Relaxed structures: P-3m1 Ge2As2Te5(0001) on P2/c InTaO4(010)

5 cells of Ge2As2Te5(0001) on 3 of InTaO4(010), with [1-100] along [10-1]; the film is strained by +4.6% and −2.2% in the plane and −0.6% along its normal. The learned potential PET-MAD placed the film on the substrate, for up to three pairs of terminations. DFT then relaxed up to 6 Å on each side of the interface, with the rest of the substrate held and the rest of the film rigid, and the same atoms of each slab alone.

The interface (20 As, 20 Ge, 24 In, 96 O, 24 Ta and 50 Te atoms), relaxed in r2SCAN+rVV10:
234
Lattice="4.957 5.1607 0 -9.5549 5.1607 0 0 0 69.12" pbc="T T F"
O -3.533 2.278 7.261
O 1.304 2.278 7.261
O -5.965 5.47 7.26
O -1.128 5.47 7.26
O 3.709 5.47 7.26
O -3.414 7.439 7.261
In -4.75 3.875 7.798
In 0.087 3.875 7.798
In -4.631 9.036 7.798
Ta -2.392 1.293 8.379
Ta -7.11 6.453 8.379
Ta -2.272 6.453 8.379
O -1.297 2.853 8.898
O -8.2 4.894 8.898
O -3.363 4.894 8.898
O 1.474 4.893 8.898
O -6.015 8.014 8.898
O -1.177 8.014 8.898
O -3.411 2.276 10.045
O 1.427 2.276 10.045
O -6.087 5.466 10.047
O -1.25 5.466 10.047
O 3.587 5.466 10.047
O -3.291 7.436 10.045
Ta -7.167 3.87 10.493
Ta -2.329 3.87 10.493
Ta 2.508 3.87 10.493
In 0.03 1.29 11.299
In -4.688 6.451 11.299
In 0.149 6.451 11.299
O -1.094 3.086 11.673
O -8.404 4.654 11.672
O -3.566 4.654 11.672
O 1.271 4.653 11.672
O -5.811 8.247 11.673
O -0.974 8.247 11.673
O -3.626 2.07 13.027
O 1.212 2.07 13.027
O -5.869 5.671 13.027
O -1.032 5.671 13.027
O 3.805 5.671 13.027
O -3.506 7.23 13.027
In -4.747 3.87 13.368
In 0.09 3.87 13.368
In -4.628 9.031 13.368
Ta -2.389 1.29 14.228
Ta -7.106 6.451 14.228
Ta -2.269 6.451 14.228
O -1.312 2.906 14.64
O -8.183 4.835 14.64
O -3.346 4.835 14.64
O 1.491 4.835 14.64
O -6.029 8.067 14.64
O -1.192 8.067 14.64
O -3.406 2.255 15.82
O 1.431 2.255 15.82
O -6.089 5.486 15.82
O -1.252 5.486 15.82
O 3.585 5.486 15.82
O -3.286 7.415 15.82
Ta -7.166 3.87 16.233
Ta -2.329 3.87 16.233
Ta 2.508 3.87 16.233
In 0.03 1.29 17.092
In -4.688 6.451 17.092
In 0.15 6.451 17.092
O -1.092 3.091 17.433
O -8.403 4.65 17.433
O -3.566 4.65 17.433
O 1.272 4.65 17.433
O -5.81 8.252 17.433
O -0.972 8.252 17.433
O -3.626 2.07 18.809
O 1.212 2.07 18.809
O -5.869 5.671 18.809
O -1.032 5.671 18.809
O 3.805 5.671 18.809
O -3.506 7.23 18.809
In -4.747 3.87 19.15
In 0.09 3.87 19.15
In -4.628 9.031 19.15
Ta -2.389 1.29 20.009
Ta -7.106 6.451 20.009
Ta -2.269 6.451 20.009
O -1.312 2.906 20.422
O -8.183 4.835 20.422
O -3.346 4.835 20.422
O 1.491 4.835 20.422
O -6.029 8.067 20.422
O -1.192 8.067 20.422
O -3.406 2.255 21.602
O 1.431 2.255 21.602
O -6.089 5.486 21.602
O -1.252 5.486 21.602
O 3.585 5.486 21.602
O -3.286 7.415 21.602
Ta -7.166 3.87 22.014
Ta -2.329 3.87 22.014
Ta 2.508 3.87 22.014
In 0.03 1.29 22.874
In -4.688 6.451 22.874
In 0.15 6.451 22.874
O -1.092 3.091 23.215
O -8.403 4.65 23.215
O -3.566 4.65 23.215
O 1.272 4.65 23.215
O -5.81 8.252 23.215
O -0.972 8.252 23.215
O -3.625 2.067 24.588
O 1.218 2.075 24.579
O -5.867 5.675 24.585
O -1.036 5.669 24.571
O 3.803 5.672 24.586
O -3.503 7.23 24.569
In -4.747 3.87 24.932
In 0.084 3.87 24.938
In -4.623 9.031 24.934
Ta -2.271 6.448 25.764
Ta 2.565 6.445 25.776
Ta -7.099 6.464 25.771
O -1.324 2.894 26.197
O -3.348 4.84 26.196
O 1.489 4.841 26.197
O -8.172 4.854 26.186
O -6.023 8.065 26.201
O -1.193 8.057 26.186
O -1.23 5.443 27.342
O -3.319 7.461 27.329
O -3.438 2.273 27.399
O 1.4 2.292 27.355
O -6.057 5.474 27.393
O 3.614 5.453 27.371
Ta -7.168 3.886 27.811
Ta -2.333 3.859 27.833
Ta 2.504 3.874 27.835
In 0.039 1.29 28.555
In 0.112 6.424 28.567
In -4.652 6.486 28.567
O -1.165 2.948 28.988
O -8.332 4.782 28.976
O -3.449 4.826 28.994
O 1.371 4.805 28.99
O -5.946 8.081 29.016
O -1.102 8.08 28.972
Te -3.867 7.941 31.329
Te 1.733 2.062 31.416
Te -0.954 5.211 31.351
Te 2.98 6.109 31.41
Te -4.941 3.919 31.483
As 1.24 4.626 32.831
As -1.666 7.442 32.824
As 0.112 0.639 33.033
As -5.543 6.598 32.973
As -2.93 3.519 33.13
Te 0.693 6.714 34.809
Te -6.029 8.676 34.842
Te -0.377 2.563 34.874
Te -7.111 4.551 34.939
Te -3.257 5.618 34.85
Ge 1.826 1.972 36.552
Ge -4.898 4.036 36.552
Ge -1.004 5.069 36.552
Ge 2.89 6.101 36.552
Ge -3.835 8.165 36.552
Te -2.582 3.134 38.333
Te 1.312 4.166 38.333
Te -9.306 5.198 38.333
Te -5.413 6.231 38.333
Te -1.519 7.263 38.333
Ge -0.405 2.668 40.1
Ge 3.489 3.7 40.1
Ge -7.129 4.732 40.1
Ge -3.235 5.765 40.1
Ge 0.658 6.797 40.1
Te -4.817 3.844 41.796
Te -0.923 4.876 41.796
Te 2.971 5.908 41.796
Te -7.647 6.94 41.796
Te -3.753 7.972 41.796
As 0.169 0.248 43.674
As -2.662 3.344 43.674
As 1.232 4.377 43.674
As -5.492 6.441 43.674
As -1.598 7.473 43.674
Te -0.328 2.47 45.165
Te -7.053 4.535 45.165
Te -3.159 5.567 45.165
Te 0.735 6.599 45.165
Te -5.99 8.663 45.165
Te -4.874 3.962 48.281
Te -0.98 4.994 48.281
Te 2.914 6.026 48.281
Te -7.704 7.059 48.281
Te -3.81 8.091 48.281
As 0.147 0.363 49.806
As -2.683 3.459 49.806
As 1.21 4.492 49.806
As -5.514 6.556 49.806
As -1.62 7.588 49.806
Te -0.379 2.52 51.683
Te -7.104 4.584 51.683
Te -3.21 5.616 51.683
Te 0.684 6.648 51.683
Te -6.04 8.712 51.683
Ge 1.826 1.972 53.34
Ge -4.898 4.036 53.34
Ge -1.004 5.069 53.34
Ge 2.89 6.101 53.34
Ge -3.835 8.165 53.34
Te -2.582 3.134 55.122
Te 1.312 4.166 55.122
Te -9.306 5.198 55.122
Te -5.413 6.231 55.122
Te -1.519 7.263 55.122
Ge -0.405 2.668 56.888
Ge 3.489 3.7 56.888
Ge -7.129 4.732 56.888
Ge -3.235 5.765 56.888
Ge 0.658 6.797 56.888
Te -4.8 3.793 58.583
Te -0.906 4.826 58.583
Te 2.987 5.858 58.583
Te -7.631 6.89 58.583
Te -3.737 7.922 58.583
As -2.59 3.262 60.405
As 1.304 4.294 60.405
As -9.315 5.326 60.405
As -5.421 6.359 60.405
As -1.527 7.391 60.405
Te -0.272 2.35 61.942
Te -6.996 4.415 61.942
Te -3.103 5.447 61.942
Te 0.791 6.479 61.942
Te -5.933 8.543 61.942

The strained slab of P-3m1 Ge2As2Te5(0001) alone (20 As, 20 Ge and 50 Te atoms), relaxed in r2SCAN+rVV10:
90
Lattice="4.957 5.1607 0 -9.5549 5.1607 0 0 0 44.8" pbc="T T F"
Te 1.808 1.961 7.144
Te -4.917 4.024 7.145
Te -1.024 5.056 7.145
Te 2.872 6.09 7.145
Te -3.853 8.154 7.146
As 0.104 0.505 8.68
As -2.728 3.6 8.68
As 1.166 4.633 8.679
As -5.558 6.697 8.679
As -1.664 7.729 8.68
Te -0.383 2.526 10.567
Te -7.108 4.59 10.567
Te -3.214 5.622 10.568
Te 0.68 6.654 10.568
Te -6.045 8.719 10.567
Ge 1.833 1.971 12.253
Ge -4.892 4.036 12.253
Ge -0.998 5.068 12.253
Ge 2.896 6.1 12.253
Ge -3.828 8.164 12.253
Te -2.576 3.134 14.035
Te 1.318 4.166 14.035
Te -9.3 5.198 14.035
Te -5.406 6.23 14.035
Te -1.512 7.262 14.035
Ge -0.398 2.668 15.801
Ge 3.495 3.7 15.801
Ge -7.123 4.732 15.801
Ge -3.229 5.764 15.801
Ge 0.665 6.796 15.801
Te -4.81 3.843 17.497
Te -0.917 4.875 17.497
Te 2.977 5.907 17.497
Te -7.641 6.939 17.497
Te -3.747 7.971 17.497
As 0.175 0.247 19.375
As -2.655 3.344 19.375
As 1.238 4.376 19.375
As -5.486 6.44 19.375
As -1.592 7.472 19.375
Te -0.322 2.47 20.866
Te -7.046 4.534 20.866
Te -3.153 5.566 20.866
Te 0.741 6.598 20.866
Te -5.983 8.663 20.866
Te -4.867 3.962 23.982
Te -0.974 4.994 23.982
Te 2.92 6.026 23.982
Te -7.698 7.058 23.982
Te -3.804 8.09 23.982
As 0.154 0.362 25.508
As -2.677 3.459 25.508
As 1.217 4.491 25.508
As -5.507 6.555 25.508
As -1.614 7.587 25.508
Te -0.373 2.519 27.384
Te -7.097 4.583 27.384
Te -3.203 5.615 27.384
Te 0.69 6.648 27.384
Te -6.034 8.712 27.384
Ge 1.833 1.971 29.041
Ge -4.892 4.036 29.041
Ge -0.998 5.068 29.041
Ge 2.896 6.1 29.041
Ge -3.828 8.164 29.041
Te -2.576 3.134 30.823
Te 1.318 4.166 30.823
Te -9.3 5.198 30.823
Te -5.406 6.23 30.823
Te -1.512 7.262 30.823
Ge -0.398 2.668 32.59
Ge 3.495 3.7 32.59
Ge -7.123 4.732 32.59
Ge -3.229 5.764 32.59
Ge 0.665 6.796 32.59
Te -4.794 3.793 34.284
Te -0.9 4.825 34.284
Te 2.994 5.857 34.284
Te -7.624 6.889 34.284
Te -3.73 7.921 34.284
As -2.584 3.261 36.106
As 1.31 4.294 36.106
As -9.308 5.326 36.106
As -5.414 6.358 36.106
As -1.521 7.39 36.106
Te -0.266 2.35 37.643
Te -6.99 4.414 37.643
Te -3.096 5.446 37.643
Te 0.798 6.478 37.643
Te -5.927 8.542 37.643
